Relaxed structures: P-3m1 BaMg2Sb2(0001) on Aea2 Si2CN4(100)

5 cells of BaMg2Sb2(0001) on 3 of Si2CN4(100), with [11-20] along [001]; the film is strained by +1.2% and +1.1% in the plane and −0.7% along its normal. The learned potential PET-MAD placed the film on the substrate, for up to three pairs of terminations. DFT then relaxed up to 6 Å on each side of the interface, with the rest of the substrate held and the rest of the film rigid, and the same atoms of each slab alone.

The interface (15 Ba, 21 C, 30 Mg, 84 N, 30 Sb and 42 Si atoms), relaxed in r2SCAN+rVV10:
222
Lattice="4.8351 0 0 -2.4176 20.9052 0 0 0 56" pbc="T T F"
N 4.102 2.68 7.341
N 1.685 9.649 7.341
N -0.733 16.617 7.341
N 1.886 0.836 7.766
Si 2.612 2.332 7.835
N -0.152 5.425 7.828
C -0.287 6.603 7.797
N -0.531 7.804 7.766
Si 0.195 9.3 7.835
N 2.265 12.393 7.828
C 2.13 13.571 7.797
N 1.886 14.773 7.766
Si 2.612 16.269 7.835
N -0.152 19.361 7.828
C -0.287 20.54 7.797
Si -0.022 3.79 8.357
Si 2.396 10.758 8.357
Si -0.022 17.727 8.357
N 1.663 3.497 8.633
N -0.755 10.465 8.633
N 1.663 17.433 8.633
N 4.098 3.741 9.973
N 1.68 10.709 9.973
N -0.738 17.678 9.973
Si 2.419 4.102 10.092
Si 0.001 11.07 10.092
Si 2.419 18.039 10.092
N 2.147 5.763 10.275
N -0.27 12.732 10.275
N 2.147 19.7 10.275
C 2.201 6.93 10.574
C -0.217 13.898 10.574
C 2.201 20.867 10.574
N 4.607 1.131 10.86
N 2.189 8.1 10.86
N -0.228 15.068 10.86
Si 0.004 2.788 11.2
Si 2.422 9.756 11.2
Si 0.004 16.725 11.2
N 1.672 3.189 11.359
N -0.746 10.158 11.359
N 1.672 17.126 11.359
N 4.098 3.167 12.711
N 1.681 10.136 12.711
N -0.737 17.104 12.711
Si 2.423 2.816 12.865
Si 0.005 9.784 12.865
Si 2.423 16.752 12.865
N 2.144 1.196 13.25
N -0.274 8.164 13.25
N 2.144 15.133 13.25
C 2.175 0 13.391
C -0.242 6.968 13.391
C 2.175 13.937 13.391
N -0.274 5.772 13.532
N 2.144 12.741 13.532
N -0.274 19.709 13.532
Si 0.005 4.153 13.916
Si 2.423 11.121 13.916
Si 0.005 18.09 13.916
N 1.681 3.801 14.071
N -0.737 10.769 14.071
N 1.681 17.738 14.071
N 4.098 3.801 15.434
N 1.681 10.769 15.434
N -0.737 17.738 15.434
Si 2.423 4.153 15.588
Si 0.005 11.121 15.588
Si 2.423 18.09 15.588
N 2.144 5.772 15.973
N -0.274 12.741 15.973
N 2.144 19.709 15.973
C 4.593 0 16.114
C 2.175 6.968 16.114
C -0.242 13.937 16.114
N 4.561 1.196 16.255
N 2.144 8.164 16.255
N -0.274 15.133 16.255
Si 0.005 2.816 16.64
Si 2.423 9.784 16.64
Si 0.005 16.752 16.64
N 1.681 3.167 16.794
N -0.737 10.136 16.794
N 1.681 17.104 16.794
N 4.098 3.167 18.157
N 1.681 10.136 18.157
N -0.737 17.104 18.157
Si 2.423 2.816 18.312
Si 0.005 9.784 18.312
Si 2.423 16.752 18.312
N 2.144 1.196 18.696
N -0.274 8.164 18.696
N 2.144 15.133 18.696
C 2.175 0 18.837
C -0.242 6.968 18.837
C 2.175 13.937 18.837
N -0.274 5.772 18.979
N 2.144 12.741 18.979
N -0.274 19.709 18.979
Si 0.005 4.153 19.363
Si 2.423 11.121 19.363
Si 0.005 18.09 19.363
N 1.681 3.801 19.518
N -0.737 10.769 19.518
N 1.681 17.738 19.518
N 4.063 3.784 20.866
N 1.659 10.763 20.881
N -0.676 17.741 20.906
Si 2.391 4.14 21.038
Si -0.016 11.127 21.035
Si 2.477 18.089 21.026
N 2.15 5.776 21.404
N -0.29 12.751 21.447
N 2.188 19.71 21.432
C 2.14 6.961 21.596
C -0.201 13.947 21.585
C 2.148 20.901 21.615
N -0.174 15.141 21.735
N 4.462 1.178 21.818
N 2.066 8.147 21.809
Si -0.078 2.824 22.108
Si 2.372 9.786 22.11
Si 0.124 16.77 22.112
N 1.604 3.143 22.206
N -0.779 10.126 22.222
N 1.814 17.055 22.223
N 3.959 3.293 23.598
N 1.608 10.177 23.623
Si 2.609 16.644 23.713
N -0.572 17.14 23.662
Si 2.304 2.859 23.76
N -0.034 5.971 23.779
Si -0.091 9.957 23.79
N 2.476 14.877 23.906
N 2.207 1.123 24.021
C -0.214 7.134 23.987
N -0.467 8.301 24.317
C 2.133 13.805 24.306
C 0.04 20.889 24.3
Si -0.027 4.419 24.617
N 1.721 12.712 24.74
N 0.346 19.772 24.738
N 1.494 3.778 24.899
N -0.799 10.989 24.932
Si 2.361 11.056 24.917
Si 0.343 17.989 24.946
N 1.891 17.346 25.022
Mg 0.128 12.466 26.174
Mg -0.927 8.391 26.395
Mg 2.498 16.498 26.772
Mg 0.784 20.606 26.827
Mg 1.508 3.681 26.869
Sb 3.928 5.303 27.057
Sb 1.497 9.788 27.169
Sb 0.083 17.867 27.54
Sb 0.865 1.069 27.706
Sb 3.052 13.85 27.69
Ba 1.081 6.886 29.562
Ba 3.387 2.579 29.732
Ba 3.397 11.179 29.695
Ba 0.738 15.15 29.705
Ba -1.699 19.385 29.866
Sb 0.883 4.07 31.895
Sb 3.301 8.251 31.895
Sb 0.883 12.432 31.895
Sb -1.534 16.613 31.895
Sb 0.883 20.794 31.895
Mg 0.883 1.282 32.763
Mg 3.3 5.463 32.763
Mg 0.883 9.644 32.763
Mg -1.535 13.825 32.763
Mg 0.883 18.006 32.763
Mg 0.884 4.068 34.785
Mg 3.301 8.249 34.785
Mg 0.884 12.43 34.785
Mg -1.534 16.611 34.785
Mg 0.884 20.792 34.785
Sb 0.881 1.282 35.652
Sb 3.299 5.463 35.652
Sb 0.881 9.645 35.652
Sb -1.536 13.825 35.652
Sb 0.881 18.007 35.652
Ba 3.3 2.675 37.821
Ba 0.882 6.856 37.821
Ba 3.3 11.037 37.821
Ba 0.883 15.218 37.821
Ba -1.535 19.399 37.821
Sb 0.883 4.07 39.988
Sb 3.301 8.251 39.988
Sb 0.883 12.432 39.988
Sb -1.534 16.613 39.988
Sb 0.883 20.794 39.988
Mg 0.883 1.282 40.856
Mg 3.3 5.463 40.856
Mg 0.883 9.644 40.856
Mg -1.535 13.825 40.856
Mg 0.883 18.006 40.856
Mg 0.884 4.068 42.878
Mg 3.301 8.249 42.878
Mg 0.884 12.43 42.878
Mg -1.534 16.611 42.878
Mg 0.884 20.792 42.878
Sb 0.881 1.282 43.745
Sb 3.299 5.463 43.745
Sb 0.881 9.645 43.745
Sb -1.536 13.825 43.745
Sb 0.881 18.007 43.745
Ba 3.3 2.675 45.905
Ba 0.882 6.856 45.905
Ba 3.3 11.037 45.905
Ba 0.883 15.219 45.905
Ba -1.535 19.399 45.905
Sb 0.88 4.067 48.191
Sb 3.297 8.248 48.191
Sb 0.88 12.429 48.191
Sb -1.538 16.61 48.191
Sb 0.88 20.791 48.191
Mg 0.877 1.28 48.692
Mg 3.295 5.461 48.692
Mg 0.877 9.642 48.692
Mg -1.54 13.823 48.692
Mg 0.877 18.004 48.692

The strained slab of P-3m1 BaMg2Sb2(0001) alone (15 Ba, 30 Mg and 30 Sb atoms), relaxed in r2SCAN+rVV10:
75
Lattice="4.8351 0 0 -2.4176 20.9052 0 0 0 35.84" pbc="T T F"
Mg 0.889 4.066 7.048
Mg 3.306 8.247 7.047
Mg 0.89 12.428 7.049
Mg -1.529 16.609 7.047
Mg 0.887 20.791 7.048
Sb 0.89 1.276 7.555
Sb 3.308 5.458 7.554
Sb 0.89 9.639 7.554
Sb -1.527 13.82 7.555
Sb 0.89 18.001 7.554
Ba 3.311 2.667 9.839
Ba 0.89 6.849 9.837
Ba 3.308 11.03 9.84
Ba 0.89 15.211 9.838
Ba -1.528 19.392 9.838
Sb 0.892 4.059 11.995
Sb 3.309 8.24 11.995
Sb 0.892 12.421 11.995
Sb -1.526 16.602 11.995
Sb 0.892 20.784 11.995
Mg 0.891 1.272 12.863
Mg 3.309 5.453 12.863
Mg 0.891 9.634 12.863
Mg -1.526 13.815 12.863
Mg 0.891 17.996 12.863
Mg 0.892 4.058 14.886
Mg 3.31 8.239 14.886
Mg 0.892 12.42 14.886
Mg -1.525 16.601 14.886
Mg 0.892 20.782 14.886
Sb 0.89 1.272 15.752
Sb 3.307 5.453 15.752
Sb 0.89 9.634 15.752
Sb -1.528 13.815 15.752
Sb 0.89 17.996 15.752
Ba 3.309 2.665 17.921
Ba 0.891 6.846 17.921
Ba 3.309 11.027 17.921
Ba 0.891 15.208 17.921
Ba -1.527 19.389 17.921
Sb 0.892 4.059 20.089
Sb 3.309 8.24 20.089
Sb 0.892 12.421 20.089
Sb -1.526 16.602 20.089
Sb 0.892 20.784 20.089
Mg 0.891 1.272 20.956
Mg 3.309 5.453 20.956
Mg 0.891 9.634 20.956
Mg -1.526 13.815 20.956
Mg 0.891 17.996 20.956
Mg 0.892 4.058 22.979
Mg 3.31 8.239 22.979
Mg 0.892 12.42 22.979
Mg -1.525 16.601 22.979
Mg 0.892 20.782 22.979
Sb 0.89 1.272 23.846
Sb 3.307 5.453 23.846
Sb 0.89 9.634 23.846
Sb -1.528 13.815 23.846
Sb 0.89 17.996 23.846
Ba 3.309 2.665 26.005
Ba 0.891 6.846 26.005
Ba 3.309 11.027 26.005
Ba 0.891 15.208 26.005
Ba -1.527 19.389 26.005
Sb 0.888 4.056 28.291
Sb 3.306 8.237 28.291
Sb 0.888 12.418 28.291
Sb -1.529 16.599 28.291
Sb 0.888 20.78 28.291
Mg 0.886 1.269 28.793
Mg 3.304 5.45 28.793
Mg 0.886 9.631 28.793
Mg -1.532 13.813 28.793
Mg 0.886 17.994 28.793
